Relaxed structures: Fm-3m LiI(100) on Pm-3m Ca3BiN(100)

5 cells of LiI(100) on 4 of Ca3BiN(100), with [031] along [001]; the film is strained by +3.3% and +3.3% in the plane and −1.9% along its normal. The learned potential PET-MAD placed the film on the substrate, for up to three pairs of terminations. DFT then relaxed up to 6 Å on each side of the interface, with the rest of the substrate held and the rest of the film rigid, and the same atoms of each slab alone.

The interface (20 Bi, 60 Ca, 35 I, 35 Li and 20 N atoms), relaxed in r2SCAN+rVV10:
170
Lattice="0 9.7538 0 -9.7538 0 0 0 0 57.6" pbc="T T F"
N -2.409 2.435 6.636
Ca -0.311 2.439 6.641
Ca -2.958 4.874 6.569
N -2.409 7.312 6.636
Ca -0.311 7.316 6.641
Ca -2.958 9.751 6.569
Bi -9.688 -0.001 8.812
Bi -9.688 4.876 8.812
Ca -2.73 2.436 8.933
Ca -2.73 7.313 8.933
Ca -7.141 2.438 9.076
Bi -4.941 4.874 9.123
Ca -7.141 7.315 9.076
Bi -4.941 9.751 9.123
Ca -0.027 2.438 11.322
Ca -0.027 7.315 11.322
Ca -7.326 0.001 11.418
Ca -2.431 0 11.379
N -7.326 2.437 11.379
N -2.426 2.437 11.437
Ca -7.326 4.878 11.418
Ca -2.431 4.877 11.379
N -7.326 7.314 11.379
N -2.426 7.314 11.437
Ca -4.856 2.437 11.488
Ca -4.856 7.314 11.488
Bi -4.877 0 13.835
Bi 0 0 13.835
Ca -7.315 2.438 13.835
Ca -2.438 2.438 13.835
Bi -4.877 4.877 13.835
Bi 0 4.877 13.835
Ca -7.315 7.315 13.835
Ca -2.438 7.315 13.835
Ca -7.315 0 16.274
Ca -2.438 0 16.274
N -7.315 2.438 16.274
Ca -4.877 2.438 16.274
N -2.438 2.438 16.274
Ca 0 2.438 16.274
Ca -7.315 4.877 16.274
Ca -2.438 4.877 16.274
N -7.315 7.315 16.274
Ca -4.877 7.315 16.274
N -2.438 7.315 16.274
Ca 0 7.315 16.274
Bi -4.877 0 18.712
Bi 0 0 18.712
Ca -7.315 2.438 18.712
Ca -2.438 2.438 18.712
Bi -4.877 4.877 18.712
Bi 0 4.877 18.712
Ca -7.315 7.315 18.712
Ca -2.438 7.315 18.712
Ca -7.315 0 21.151
Ca -2.438 0 21.151
N -7.315 2.438 21.151
Ca -4.877 2.438 21.151
N -2.438 2.438 21.151
Ca 0 2.438 21.151
Ca -7.315 4.877 21.151
Ca -2.438 4.877 21.151
N -7.315 7.315 21.151
Ca -4.877 7.315 21.151
N -2.438 7.315 21.151
Ca 0 7.315 21.151
Bi -4.877 0 23.589
Bi 0 0 23.589
Ca -7.315 2.438 23.589
Ca -2.438 2.438 23.589
Bi -4.877 4.877 23.589
Bi 0 4.877 23.589
Ca -7.315 7.315 23.589
Ca -2.438 7.315 23.589
Ca -9.739 2.434 25.947
Ca -9.735 7.306 25.934
N -7.304 2.429 26.017
Ca -7.311 4.866 26.043
Ca -2.439 4.867 26.008
N -7.303 7.308 26.018
N -2.441 7.308 26.046
Ca -7.313 9.747 26.026
Ca -2.438 9.752 26.006
Ca -4.894 2.434 26.106
N -2.439 2.433 26.061
Ca -4.896 7.305 26.097
Bi -0.048 4.873 28.319
Ca -2.245 7.302 28.332
Bi -0.048 9.732 28.309
Ca -2.25 2.438 28.374
Ca -7.564 7.311 28.447
Ca -7.566 2.4 28.458
Bi -4.81 9.741 28.549
Bi -4.808 4.85 28.586
Ca -7.633 4.845 30.662
Ca -5.047 7.339 30.686
Ca -5.069 2.32 30.779
N -7.234 2.433 30.811
N -7.185 7.304 30.827
Ca -7.739 9.696 30.759
Li -7.713 2.4 32.602
I -2.213 2.585 32.564
Li -7.599 7.284 32.643
I -5.701 0.42 33.498
I -3.654 6.637 33.486
I -0.051 8.823 33.492
Li -2.805 0.061 33.631
I -8.163 4.814 33.795
Li -0.865 6.189 33.768
Li -3.699 4.047 34.158
Li -5.857 0.625 36.395
Li -9.505 8.763 36.398
I -8.727 1.741 36.535
I -4.94 3.573 36.478
I -1.198 5.496 36.513
Li -3.941 6.762 36.518
I -2.855 9.591 36.496
Li -7.667 4.653 36.566
I -6.812 7.547 36.564
Li -1.644 2.552 36.704
I -5.858 0.732 39.438
Li -8.784 1.708 39.438
I -1.956 2.683 39.438
Li -4.883 3.658 39.438
I -7.809 4.634 39.438
Li -0.981 5.609 39.438
I -3.907 6.585 39.438
Li -6.833 7.56 39.438
I -0.006 8.535 39.438
Li -2.932 9.511 39.438
Li -5.858 0.732 42.366
I -8.784 1.708 42.366
Li -1.956 2.683 42.366
I -4.883 3.658 42.366
Li -7.809 4.634 42.366
I -0.981 5.609 42.366
Li -3.907 6.585 42.366
I -6.833 7.56 42.366
Li -0.006 8.535 42.366
I -2.932 9.511 42.366
I -5.858 0.732 45.293
Li -8.784 1.708 45.293
I -1.956 2.683 45.293
Li -4.883 3.658 45.293
I -7.809 4.634 45.293
Li -0.981 5.609 45.293
I -3.907 6.585 45.293
Li -6.833 7.56 45.293
I -0.006 8.535 45.293
Li -2.932 9.511 45.293
I -8.784 1.705 48.159
I -4.882 3.656 48.159
I -0.98 5.607 48.159
I -6.833 7.557 48.159
I -2.931 9.508 48.159
Li -5.837 0.746 48.27
Li -1.935 2.696 48.27
Li -7.787 4.647 48.27
Li -3.886 6.598 48.27
Li -9.738 8.549 48.27
Li -8.777 1.716 50.925
Li -4.875 3.667 50.925
Li -0.974 5.617 50.925
Li -6.826 7.568 50.925
Li -2.925 9.519 50.925
I -5.852 0.731 51.16
I -1.951 2.682 51.16
I -7.803 4.632 51.16
I -3.901 6.583 51.16
I 0 8.534 51.16

The strained slab of Fm-3m LiI(100) alone (35 I and 35 Li atoms), relaxed in r2SCAN+rVV10:
70
Lattice="0 9.7538 0 -9.7538 0 0 0 0 30.72" pbc="T T F"
I -5.884 0.696 6.57
I -1.996 2.575 6.57
I -7.827 4.497 6.57
I -3.982 6.578 6.554
I -9.69 8.47 6.573
Li -8.812 1.728 6.821
Li -4.722 3.767 6.819
Li -0.626 5.717 6.844
Li -6.75 7.701 6.832
Li -3.122 9.597 6.823
Li -3.913 6.546 9.447
Li -5.873 0.696 9.456
Li -1.945 2.642 9.473
Li -7.789 4.576 9.459
Li -0.007 8.496 9.459
I -8.808 1.631 9.586
I -4.907 3.584 9.579
I -1.02 5.53 9.565
I -6.858 7.476 9.582
I -2.948 9.431 9.576
I -5.883 0.664 12.444
Li -8.809 1.639 12.444
I -1.981 2.615 12.444
Li -4.907 3.59 12.444
I -7.833 4.565 12.444
Li -1.006 5.541 12.444
I -3.932 6.516 12.444
Li -6.858 7.492 12.444
I -0.03 8.467 12.444
Li -2.956 9.442 12.444
Li -5.883 0.664 15.372
I -8.809 1.639 15.372
Li -1.981 2.615 15.372
I -4.907 3.59 15.372
Li -7.833 4.565 15.372
I -1.006 5.541 15.372
Li -3.932 6.516 15.372
I -6.858 7.492 15.372
Li -0.03 8.467 15.372
I -2.956 9.442 15.372
I -5.883 0.664 18.299
Li -8.809 1.639 18.299
I -1.981 2.615 18.299
Li -4.907 3.59 18.299
I -7.833 4.565 18.299
Li -1.006 5.541 18.299
I -3.932 6.516 18.299
Li -6.858 7.492 18.299
I -0.03 8.467 18.299
Li -2.956 9.442 18.299
I -8.808 1.637 21.165
I -4.907 3.587 21.165
I -1.005 5.538 21.165
I -6.857 7.489 21.165
I -2.956 9.44 21.165
Li -5.861 0.677 21.276
Li -1.96 2.628 21.276
Li -7.812 4.579 21.276
Li -3.911 6.529 21.276
Li -0.009 8.48 21.276
Li -8.802 1.647 23.931
Li -4.9 3.598 23.931
Li -0.999 5.549 23.931
Li -6.851 7.5 23.931
Li -2.949 9.45 23.931
I -5.877 0.662 24.166
I -1.975 2.613 24.166
I -7.828 4.564 24.166
I -3.926 6.515 24.166
I -0.024 8.465 24.166
